Relaxed structures: Im-3m V(100) on P-6m2 WC(10-10)

1 cell of V(100) on 1 of WC(10-10), with [010] along [0001]; the film is strained by −2.5% and −4.9% in the plane and +3.7% along its normal. The learned potential PET-MAD placed the film on the substrate, for up to three pairs of terminations. DFT then relaxed up to 6 Å on each side of the interface, with the rest of the substrate held and the rest of the film rigid, and the same atoms of each slab alone.

The interface (C5V8W5), relaxed in r2SCAN+rVV10:
18
Lattice="2.8329 0 0 0 2.9049 0 0 0 38.4" pbc="T T F"
W 2.83 2.905 7.612
C 1.413 1.452 8.338
W 2.831 1.453 10.043
C 1.411 0 10.899
W 0 0 12.573
C 1.416 1.453 13.412
W 0 1.453 15.087
C 1.417 0 15.925
W 0.001 0 17.599
C 1.417 1.453 18.461
V 0.001 1.453 20.003
V 1.417 0.001 21.78
V 0.001 1.454 23.26
V 1.419 0.003 24.796
V 0.003 1.456 26.361
V 1.418 0.002 27.932
V 0.001 1.451 29.467
V 1.413 2.9 30.888

The strained slab of Im-3m V(100) alone (V8), relaxed in r2SCAN+rVV10:
8
Lattice="2.8329 0 0 0 2.9049 0 0 0 24" pbc="T T F"
V 2.831 1.447 6.7
V 1.423 0.001 8.122
V 0.009 1.456 9.631
V 1.428 0.006 11.215
V 0.013 1.461 12.751
V 1.428 0.007 14.323
V 0.011 1.456 15.858
V 1.423 0 17.279
